Relaxed structures: P63/mmc Mg(0001) on Cm AlGa3N4(010) [wurtzite (11-20)]

13 cells of Mg(0001) on 2 of AlGa3N4(010), with [2-750] along [001]; the film is strained by +4.7% and −3.3% in the plane and −0.4% along its normal. The learned potential PET-MAD placed the film on the substrate, for up to three pairs of terminations. DFT then relaxed up to 6 Å on each side of the interface, with the rest of the substrate held and the rest of the film rigid, and the same atoms of each slab alone.

The interface (Al24Ga72Mg65N96), relaxed in r2SCAN+rVV10:
257
Lattice="-10.9508 0 0 -5.4764 -10.2742 0 0 0 43.2" pbc="T T F"
N -15.55 -9.629 6.619
N -10.075 -9.629 6.619
N -13.671 -7.058 6.728
N -8.196 -7.058 6.728
N -10.048 -4.421 6.662
N -4.573 -4.421 6.662
N -8.239 -1.91 6.675
N -2.764 -1.91 6.675
Ga -9.869 -7.825 6.884
Ga -4.394 -7.825 6.884
Ga -8.414 -5.245 6.869
Ga -2.938 -5.245 6.869
Al -9.859 -2.663 6.903
Al -4.383 -2.663 6.903
Ga -8.394 -0.103 6.872
Ga -2.919 -0.103 6.872
Ga -10.977 -10.272 8.188
Ga -5.502 -10.272 8.188
N -12.781 -9.584 8.228
N -7.306 -9.584 8.228
Al -12.762 -7.685 8.22
Al -7.287 -7.685 8.22
N -10.992 -7.071 8.238
N -5.516 -7.071 8.238
Ga -10.965 -5.12 8.188
Ga -5.49 -5.12 8.188
N -12.778 -4.493 8.23
N -7.302 -4.493 8.23
Ga -7.282 -2.554 8.199
Ga -1.807 -2.554 8.199
N -10.915 -1.951 8.253
N -5.44 -1.951 8.253
Ga -13.69 -10.26 9.845
Ga -8.214 -10.26 9.845
N -15.528 -9.641 9.808
N -10.052 -9.641 9.808
Ga -10.033 -7.693 9.846
Ga -4.557 -7.693 9.846
N -13.644 -7.101 9.827
N -8.168 -7.101 9.827
Ga -8.221 -5.138 9.839
Ga -2.745 -5.138 9.839
N -10.043 -4.46 9.813
N -4.568 -4.46 9.813
Al -10.03 -2.558 9.845
Al -4.554 -2.558 9.845
N -8.238 -1.939 9.821
N -2.763 -1.939 9.821
N -12.769 -9.585 11.402
N -7.293 -9.585 11.402
Al -12.774 -7.687 11.402
Al -7.298 -7.687 11.402
N -10.986 -7.069 11.402
N -5.511 -7.069 11.402
Ga -10.942 -5.117 11.402
Ga -5.466 -5.117 11.402
N -12.775 -4.5 11.402
N -7.3 -4.5 11.402
Ga -7.299 -2.556 11.402
Ga -1.824 -2.556 11.402
N -10.91 -1.962 11.402
N -5.435 -1.962 11.402
Ga -5.476 -0.001 11.402
Ga 0 -0.001 11.402
Ga -13.68 -10.254 12.983
Ga -8.204 -10.254 12.983
N -15.513 -9.637 12.983
N -10.038 -9.637 12.983
Ga -10.037 -7.693 12.983
Ga -4.562 -7.693 12.983
N -13.648 -7.099 12.983
N -8.173 -7.099 12.983
Ga -8.214 -5.138 12.983
Ga -2.738 -5.138 12.983
N -10.03 -4.448 12.983
N -4.555 -4.448 12.983
Al -10.036 -2.55 12.983
Al -4.56 -2.55 12.983
N -8.248 -1.932 12.983
N -2.773 -1.932 12.983
N -12.769 -9.585 14.563
N -7.293 -9.585 14.563
Al -12.774 -7.687 14.563
Al -7.298 -7.687 14.563
N -10.986 -7.069 14.563
N -5.511 -7.069 14.563
Ga -10.942 -5.117 14.563
Ga -5.466 -5.117 14.563
N -12.775 -4.5 14.563
N -7.3 -4.5 14.563
Ga -7.299 -2.556 14.563
Ga -1.824 -2.556 14.563
N -10.91 -1.962 14.563
N -5.435 -1.962 14.563
Ga -5.476 -0.001 14.563
Ga 0 -0.001 14.563
Ga -13.68 -10.254 16.144
Ga -8.204 -10.254 16.144
N -15.513 -9.637 16.144
N -10.038 -9.637 16.144
Ga -10.037 -7.693 16.144
Ga -4.562 -7.693 16.144
N -13.648 -7.099 16.144
N -8.173 -7.099 16.144
Ga -8.214 -5.138 16.144
Ga -2.738 -5.138 16.144
N -10.03 -4.448 16.144
N -4.555 -4.448 16.144
Al -10.036 -2.55 16.144
Al -4.56 -2.55 16.144
N -8.248 -1.932 16.144
N -2.773 -1.932 16.144
N -12.769 -9.585 17.725
N -7.293 -9.585 17.725
Al -12.774 -7.687 17.725
Al -7.298 -7.687 17.725
N -10.986 -7.069 17.725
N -5.511 -7.069 17.725
Ga -10.942 -5.117 17.725
Ga -5.466 -5.117 17.725
N -12.775 -4.5 17.725
N -7.3 -4.5 17.725
Ga -7.299 -2.556 17.725
Ga -1.824 -2.556 17.725
N -10.91 -1.962 17.725
N -5.435 -1.962 17.725
Ga -5.476 -0.001 17.725
Ga 0 -0.001 17.725
Ga -13.682 -10.256 19.304
Ga -8.202 -10.257 19.3
N -15.512 -9.64 19.31
N -10.033 -9.634 19.295
Ga -10.039 -7.694 19.296
Ga -4.564 -7.698 19.304
N -13.658 -7.096 19.296
N -8.181 -7.088 19.291
Ga -8.215 -5.131 19.315
Ga -2.74 -5.138 19.307
N -10.031 -4.45 19.31
N -4.558 -4.453 19.306
Al -4.559 -2.552 19.302
Al -10.036 -2.55 19.3
N -8.246 -1.933 19.301
N -2.772 -1.933 19.304
Al -7.295 -7.682 20.85
N -12.77 -9.59 20.881
N -7.283 -9.582 20.863
Al -12.78 -7.691 20.866
N -10.995 -7.068 20.86
N -5.507 -7.074 20.881
Ga -10.947 -5.124 20.889
Ga -5.47 -5.126 20.885
N -12.78 -4.503 20.89
N -7.3 -4.494 20.908
Ga -7.292 -2.552 20.88
Ga -1.827 -2.561 20.886
N -10.922 -1.96 20.862
N -5.439 -1.954 20.867
Ga -10.943 0 20.904
Ga -5.478 0 20.87
Ga -8.185 -10.265 22.447
N -10 -9.617 22.416
Ga -10.044 -7.683 22.439
N -13.676 -7.092 22.442
N -8.2 -7.051 22.417
Al -10.06 -2.561 22.439
N -8.271 -1.94 22.439
Ga -13.672 -10.265 22.478
N -15.497 -9.639 22.498
Ga -4.568 -7.702 22.49
Ga -8.204 -5.089 22.511
Ga -2.743 -5.132 22.482
N -10.04 -4.463 22.485
N -4.561 -4.429 22.452
Al -4.579 -2.533 22.462
N -2.787 -1.93 22.464
Al -7.219 -7.738 23.835
Al -12.746 -7.743 23.931
Ga -10.883 -10.224 24.013
N -12.721 -9.599 24.026
N -7.246 -9.56 23.953
N -11.013 -7.098 23.985
N -5.556 -7.006 23.983
Ga -5.458 -5.072 24.036
Ga -1.829 -2.565 24.041
N -10.946 -1.975 23.966
N -5.483 -1.909 23.983
Ga -10.991 -5.145 24.069
N -12.824 -4.511 24.077
Ga -7.364 -2.46 24.082
Ga -10.925 -0.031 24.105
N -7.333 -4.473 24.2
Mg -8.545 -5.579 25.553
Mg -9.765 -2.465 25.603
Mg -3.15 -4.688 25.705
Mg -8.073 -9.689 25.791
Mg -10.466 -7.922 25.815
Mg -4.438 -1.805 25.766
Mg -7.71 -0.182 25.841
Mg -5.276 -6.971 26.005
Mg -6.49 -3.838 26.268
Mg -15.964 -9.835 26.762
Mg -13.418 -7.493 26.779
Mg -11.206 -4.981 26.784
Mg -1.615 -2.055 26.774
Mg -7.775 -7.42 28.055
Mg -9.923 -9.901 28.512
Mg -8.666 -4.336 28.669
Mg -6.543 -1.948 28.735
Mg -3.65 -2.71 28.85
Mg -10.762 -6.866 28.922
Mg -13.632 -5.632 28.925
Mg -5.687 -5.115 28.871
Mg -9.473 -1.251 28.895
Mg -12.882 -9.252 28.96
Mg -4.765 -8.05 28.979
Mg -1.489 -0.166 28.969
Mg -11.554 -3.408 29.129
Mg -16.126 -10.003 31.451
Mg -8.123 -9.212 31.451
Mg -11.071 -8.422 31.451
Mg -14.019 -7.632 31.451
Mg -6.017 -6.841 31.451
Mg -8.965 -6.051 31.451
Mg -11.913 -5.261 31.451
Mg -3.911 -4.47 31.451
Mg -6.859 -3.68 31.451
Mg -9.807 -2.89 31.451
Mg -1.805 -2.099 31.451
Mg -4.753 -1.309 31.451
Mg -7.701 -0.519 31.451
Mg -9.897 -9.813 34.034
Mg -12.845 -9.022 34.034
Mg -4.842 -8.232 34.034
Mg -7.791 -7.442 34.034
Mg -10.739 -6.651 34.034
Mg -13.687 -5.861 34.034
Mg -5.684 -5.071 34.034
Mg -8.633 -4.28 34.034
Mg -11.581 -3.49 34.034
Mg -3.578 -2.7 34.034
Mg -6.527 -1.909 34.034
Mg -9.475 -1.119 34.034
Mg -1.472 -0.329 34.034
Mg -16.121 -10.005 36.637
Mg -8.118 -9.214 36.637
Mg -11.066 -8.424 36.637
Mg -14.015 -7.634 36.637
Mg -6.012 -6.844 36.637
Mg -8.96 -6.053 36.637
Mg -11.908 -5.263 36.637
Mg -3.906 -4.473 36.637
Mg -6.854 -3.682 36.637
Mg -9.802 -2.892 36.637
Mg -1.8 -2.102 36.637
Mg -4.748 -1.311 36.637
Mg -7.696 -0.521 36.637

The strained slab of P63/mmc Mg(0001) alone (Mg65), relaxed in r2SCAN+rVV10:
65
Lattice="-10.9508 0 0 -5.4764 -10.2742 0 0 0 24" pbc="T T F"
Mg -16.122 -10.008 6.822
Mg -8.118 -9.222 6.823
Mg -11.069 -8.425 6.825
Mg -14.018 -7.638 6.822
Mg -6.014 -6.851 6.823
Mg -8.959 -6.056 6.823
Mg -11.91 -5.269 6.815
Mg -3.909 -4.476 6.822
Mg -6.855 -3.685 6.823
Mg -9.806 -2.896 6.819
Mg -1.801 -2.103 6.815
Mg -4.75 -1.313 6.82
Mg -7.699 -0.523 6.821
Mg -9.93 -9.827 9.422
Mg -12.878 -9.039 9.425
Mg -4.875 -8.249 9.422
Mg -7.825 -7.458 9.424
Mg -10.773 -6.665 9.424
Mg -13.72 -5.876 9.421
Mg -5.719 -5.088 9.422
Mg -8.667 -4.293 9.423
Mg -11.617 -3.508 9.419
Mg -3.615 -2.719 9.423
Mg -6.56 -1.922 9.423
Mg -9.51 -1.137 9.423
Mg -1.506 -0.348 9.424
Mg -16.134 -10.011 12
Mg -8.132 -9.22 12
Mg -11.08 -8.43 12
Mg -14.028 -7.64 12
Mg -6.026 -6.849 12
Mg -8.974 -6.059 12
Mg -11.922 -5.269 12
Mg -3.92 -4.478 12
Mg -6.868 -3.688 12
Mg -9.816 -2.898 12
Mg -1.813 -2.107 12
Mg -4.762 -1.317 12
Mg -7.71 -0.527 12
Mg -9.906 -9.821 14.582
Mg -12.854 -9.03 14.582
Mg -4.851 -8.24 14.582
Mg -7.8 -7.45 14.582
Mg -10.748 -6.659 14.582
Mg -13.696 -5.869 14.582
Mg -5.693 -5.079 14.582
Mg -8.642 -4.288 14.582
Mg -11.59 -3.498 14.582
Mg -3.587 -2.708 14.582
Mg -6.535 -1.918 14.582
Mg -9.484 -1.127 14.582
Mg -1.481 -0.337 14.582
Mg -16.13 -10.013 17.185
Mg -8.127 -9.223 17.185
Mg -11.075 -8.432 17.185
Mg -14.024 -7.642 17.185
Mg -6.021 -6.851 17.185
Mg -8.969 -6.061 17.185
Mg -11.917 -5.271 17.185
Mg -3.915 -4.481 17.185
Mg -6.863 -3.69 17.185
Mg -9.811 -2.9 17.185
Mg -1.809 -2.11 17.185
Mg -4.757 -1.319 17.185
Mg -7.705 -0.529 17.185
